Relaxed surfaces of TeCa3O6 (Ia-3)

Miller indices refer to the conventional cell with roughly a = 10.4 Å. A slab's termination, or an adsorbate's site, needn't be the most stable one. Unless it was free, the lattice is the bulk crystal's, which may come from another functional.

A (111) slab (48 Ca, 96 O and 16 Te atoms), relaxed in r2SCAN:
160
Lattice="14.6767 0 0 7.3383 12.7104 0 0 0 26.1892" pbc="T T F"
O 13.247 7.56 7.596
O 16.183 7.692 7.596
O 14.6 10.169 7.596
O 9.911 0.786 7.893
O 3.064 3.734 7.893
O 9.04 8.19 7.893
O 5.025 0.845 7.997
O 11.432 3.929 7.997
O 5.558 7.936 7.997
O 2.249 1.165 8.101
O 12.543 1.365 8.101
O 7.223 10.18 8.101
Ca 14.707 2.198 8.443
Ca 9.226 11.585 8.443
Ca 20.096 11.638 8.443
Ca 16.222 5.569 8.488
Te 14.677 8.474 8.536
Ca 11.388 8.587 8.488
Ca 16.419 11.264 8.488
Te 3.823 2.169 8.556
Te 10.887 2.226 8.556
Te 7.306 8.315 8.556
Ca 7.239 1.782 8.781
Ca 9.514 5.378 8.781
Ca 5.263 5.55 8.781
Ca 12.968 5.561 8.94
Ca 18.053 8.45 8.94
Ca 13.009 11.41 8.94
O 9.139 3.074 8.96
O 5.431 3.259 8.96
O 7.445 6.378 8.96
O 14.785 4.094 9.433
O 10.83 10.569 9.433
O 18.415 10.757 9.433
O 17.949 6.175 9.716
O 11.05 6.789 9.716
O 14.693 6.873 9.653
O 13.282 9.26 9.653
O 16.055 9.288 9.653
O 15.031 12.457 9.716
O 3.553 1.947 10.408
O 11.214 2.104 10.408
O 7.248 8.659 10.408
O 14.629 1.58 10.533
O 20.671 11.879 10.533
O 8.731 11.962 10.533
O 7.043 1.883 11.082
O 9.525 5.158 11.082
O 5.447 5.67 11.082
Ca 16.302 3.042 11.229
O 12.323 5.067 11.219
O 18.804 8.138 11.219
Ca 9.16 9.782 11.229
O 12.904 12.215 11.219
Ca 18.568 12.597 11.229
Ca 9.148 2.909 11.396
Ca 5.284 3.334 11.396
Ca 7.583 6.468 11.396
Te 0 0 11.623
Te 7.382 0.016 11.625
Te 3.661 6.31 11.625
Te 10.972 6.385 11.625
Ca 13.091 2.997 11.671
Ca 20.212 9.839 11.671
Ca 10.726 12.585 11.671
Ca 14.427 6.138 11.76
Ca 16.824 9.425 11.76
Ca 12.779 9.857 11.76
O 9.192 0.619 11.973
O 3.279 4.44 11.973
O 9.544 7.651 11.973
O 16.569 6.952 12.068
O 12.413 7.595 12.068
O 15.048 10.873 12.068
O 13.209 0.814 12.609
O 1.439 0.864 12.609
O 7.367 11.032 12.609
O 14.947 3.945 12.691
O 10.619 10.503 12.691
O 18.463 10.972 12.691
O 7.068 0.292 13.498
O 10.89 5.975 13.498
O 4.057 6.444 13.498
O 5.9 3.373 13.58
O 8.806 3.423 13.58
O 7.309 5.915 13.58
O 14.305 6.074 14.121
O 16.94 9.352 14.121
O 12.784 9.995 14.121
O 12.823 3.618 14.216
O 19.809 9.296 14.216
O 11.398 12.507 14.216
Ca 16.574 7.09 14.429
Ca 12.53 7.522 14.429
Ca 14.926 10.809 14.429
Ca 8.924 1.24 14.518
Ca 3.951 4.362 14.518
Ca 9.141 7.108 14.518
Te 7.338 4.237 14.566
Te 14.633 4.221 14.565
Te 11.016 10.638 14.565
Te 18.381 10.562 14.565
Ca 2.054 0.903 14.794
Ca 12.867 1.328 14.794
Ca 7.093 10.48 14.794
Ca 5.713 1.195 14.96
Ca 10.785 4.35 14.96
O 16.45 4.732 14.97
Ca 5.517 7.166 14.96
O 10.55 8.809 14.97
O 17.031 11.88 14.97
O 14.972 2.354 15.107
O 9.229 11.277 15.107
O 19.829 11.789 15.107
O 7.386 2.657 15.656
O 5.946 4.985 15.656
O 8.683 5.068 15.656
O 10.801 2.133 15.782
O 3.785 2.29 15.782
O 7.429 8.288 15.782
O 14.322 4.49 16.473
O 13.298 7.659 16.537
O 16.071 7.687 16.537
O 14.661 10.074 16.537
O 18.303 10.158 16.473
O 11.404 10.772 16.473
O 7.23 0.142 16.756
O 10.939 6.19 16.756
O 3.847 6.378 16.756
O 1.907 0.978 17.23
O 12.876 1.163 17.23
Ca 16.345 5.538 17.249
Ca 11.3 8.497 17.249
O 7.232 10.569 17.23
Ca 16.385 11.386 17.249
Ca 14.776 2.454 17.408
Ca 9.414 11.397 17.408
Ca 19.84 11.57 17.408
Te 11.128 2.011 17.633
Te 3.516 2.067 17.633
Te 7.371 8.632 17.633
Ca 7.308 2.039 17.746
Ca 9.257 5.309 17.746
Ca 5.45 5.362 17.746
Ca 12.934 5.683 17.701
Ca 17.965 8.36 17.701
Te 14.677 8.474 17.653
Ca 13.131 11.378 17.701
O 9.472 2.872 18.089
O 5.089 3.072 18.089
O 7.454 6.767 18.089
O 10.583 0.307 18.192
O 2.313 3.392 18.192
O 9.119 9.011 18.192
O 4.275 0.503 18.296
O 12.104 3.451 18.296
O 5.636 8.757 18.296
O 14.753 6.778 18.593
O 13.17 9.255 18.593
O 16.106 9.388 18.593

A (201) slab (60 Ca, 120 O and 20 Te atoms), relaxed in r2SCAN:
200
Lattice="10.378 0 0 0 23.2058 0 0 0 26.6229" pbc="T T F"
Te 7.915 21.612 7.54
O 9.068 20.15 7.605
Te 2.549 22.03 7.666
O 0.528 7.187 7.818
O 1.808 14.594 7.933
Ca 10.276 15.852 7.893
O 1.907 20.289 7.855
O 8.577 2.935 8.187
Ca 0.004 4.867 8.19
O 9.468 7.006 8.205
O 6.471 20.679 8.243
O 6.605 15.106 8.32
Ca 5.198 2.751 8.439
O 3.653 4.181 8.548
Ca 7.209 6.646 8.515
Ca 5.681 12.932 8.572
Ca 2.569 18.201 8.628
Ca 10.059 1.4 8.738
O 5.117 7.234 8.723
Ca 0.445 12.835 8.676
O 9.147 14.212 8.693
O 1.229 22.807 8.749
O 1.279 2.818 8.765
O 3.813 16.433 8.879
O 3.896 22.159 8.919
O 6.542 4.467 9.044
Ca 2.955 6.886 9.036
Ca 7.631 18.707 8.957
O 8.688 22.535 8.987
O 8.637 16.819 9.105
O 9.639 11.037 9.202
O 5.873 10.966 9.423
Ca 10.187 8.844 9.516
O 1.249 16.646 9.492
Ca 0.063 20.861 9.476
Te 2.636 15.095 9.623
O 1.643 5.254 9.66
O 3.84 13.599 9.667
Te 7.767 15.076 9.767
O 6.591 1.858 9.949
Te 7.868 3.394 9.94
Te 2.542 3.602 9.973
O 9.098 4.79 10.047
O 0.551 11.029 9.978
O 3.538 1.896 10.13
Ca 5.225 8.991 10.184
Ca 5.205 20.727 10.193
O 7.059 13.399 10.346
O 3.388 19.241 10.353
O 7.208 7.464 10.55
O 1.365 13.922 10.477
O 8.979 19.617 10.574
O 9.128 2.048 10.707
O 1.4 7.946 10.744
Ca 7.688 11.151 10.725
Ca 2.708 23.058 10.831
Ca 5.526 5.823 10.885
Ca 4.806 17.337 10.875
Ca 9.997 17.348 10.923
O 6.466 18.94 10.915
O 6.503 15.917 11.026
Ca 2.463 11.807 11.127
Ca 7.809 0.304 11.184
Ca 0.274 5.935 11.235
O 3.847 7.229 11.227
O 9.039 15.292 11.236
O 3.872 4.254 11.288
O 1.396 21.07 11.268
O 9.019 9.235 11.436
O 3.346 15.663 11.354
O 1.396 3.451 11.529
O 7.034 21.433 11.517
O 7 3.913 11.6
O 3.28 9.774 11.6
Ca 5.179 13.983 11.703
Ca 5.19 2.466 11.828
O 3.905 21.274 11.988
O 6.456 9.479 12.114
O 1.326 18.361 12.077
Te 7.783 19.73 12.129
Te 2.633 19.775 12.091
Te 2.549 8.109 12.29
Te 7.747 8.077 12.293
Ca 10.292 13.661 12.27
O 9.016 6.605 12.545
Ca 0.006 2.15 12.61
O 8.449 12.164 12.641
O 8.541 18.045 12.65
O 1.899 0.563 12.811
O 3.776 12.594 12.812
O 1.741 6.416 12.929
O 3.88 18.54 12.87
O 6.546 0.997 13.005
O 6.436 6.812 13.023
O 1.254 11.956 13.145
Ca 7.712 15.904 13.089
O 9.088 0.322 13.335
Ca 2.628 4.375 13.255
Ca 4.779 10.443 13.311
Ca 9.925 10.443 13.311
O 9.088 20.564 13.288
Ca 0.442 22.046 13.311
Ca 5.604 22.046 13.311
Ca 2.628 16.511 13.368
Ca 7.712 4.982 13.534
O 1.254 8.929 13.478
O 6.436 14.074 13.6
O 6.546 19.888 13.618
O 1.741 14.469 13.694
O 3.88 2.345 13.753
O 3.776 8.291 13.811
O 1.899 20.323 13.812
O 8.541 2.84 13.973
O 8.449 8.721 13.982
Ca 0.006 18.735 14.013
O 9.016 14.28 14.078
Te 2.549 12.777 14.333
Te 7.747 12.808 14.33
Ca 10.292 7.224 14.353
Te 2.633 1.111 14.532
Te 7.783 1.155 14.494
O 1.326 2.525 14.546
O 6.456 11.406 14.509
O 3.905 22.817 14.635
Ca 5.19 18.419 14.795
Ca 5.179 6.902 14.92
O 3.28 11.111 15.023
O 7 16.972 15.023
O 1.396 17.434 15.094
O 7.034 22.658 15.106
O 9.019 11.65 15.187
O 3.346 5.223 15.269
O 3.872 16.631 15.335
O 9.039 5.594 15.387
O 3.847 13.656 15.396
Ca 0.274 14.95 15.387
Ca 7.809 20.581 15.439
O 1.396 23.021 15.355
Ca 2.463 9.078 15.496
O 6.503 4.968 15.597
O 6.466 1.945 15.708
Ca 4.806 3.549 15.748
Ca 9.997 3.538 15.699
Ca 5.526 15.062 15.738
Ca 2.708 21.033 15.792
Ca 7.688 9.735 15.898
O 1.4 12.939 15.879
O 9.128 18.837 15.916
O 8.979 1.268 16.049
O 1.365 6.963 16.145
O 7.208 13.422 16.073
O 3.388 1.645 16.27
O 7.059 7.486 16.277
Ca 5.205 0.158 16.43
Ca 5.225 11.894 16.439
O 3.538 18.99 16.493
O 0.551 9.856 16.645
O 9.098 16.095 16.576
Te 2.542 17.284 16.65
Te 7.868 17.491 16.683
O 6.591 19.028 16.674
Te 7.767 5.809 16.856
Te 2.636 5.79 16.999
O 3.84 7.286 16.956
O 1.643 15.631 16.963
Ca 0.063 0.024 17.147
O 1.249 4.239 17.13
Ca 10.187 12.041 17.107
O 5.873 9.919 17.2
O 9.639 9.848 17.421
O 8.637 4.066 17.518
Ca 2.955 13.999 17.587
O 6.542 16.418 17.579
O 8.688 21.556 17.636
Ca 7.631 2.178 17.666
O 3.813 4.452 17.744
O 3.896 21.933 17.704
O 9.147 6.673 17.93
Ca 0.445 8.05 17.947
O 5.117 13.651 17.9
O 1.279 18.067 17.858
Ca 10.059 19.485 17.885
O 1.229 21.284 17.873
Ca 2.569 2.684 17.995
Ca 5.681 7.954 18.051
Ca 7.209 14.239 18.108
O 3.653 16.704 18.074
Ca 5.198 18.134 18.183
O 6.605 5.78 18.303
O 6.471 0.206 18.38
O 9.468 13.88 18.418
Ca 0.004 16.019 18.433
O 8.577 17.951 18.436
Ca 10.276 5.034 18.73
O 1.808 6.291 18.69
O 1.907 0.596 18.768
O 0.528 13.698 18.805
O 9.068 0.735 19.018
Te 2.549 22.061 18.957
Te 7.915 22.479 19.083
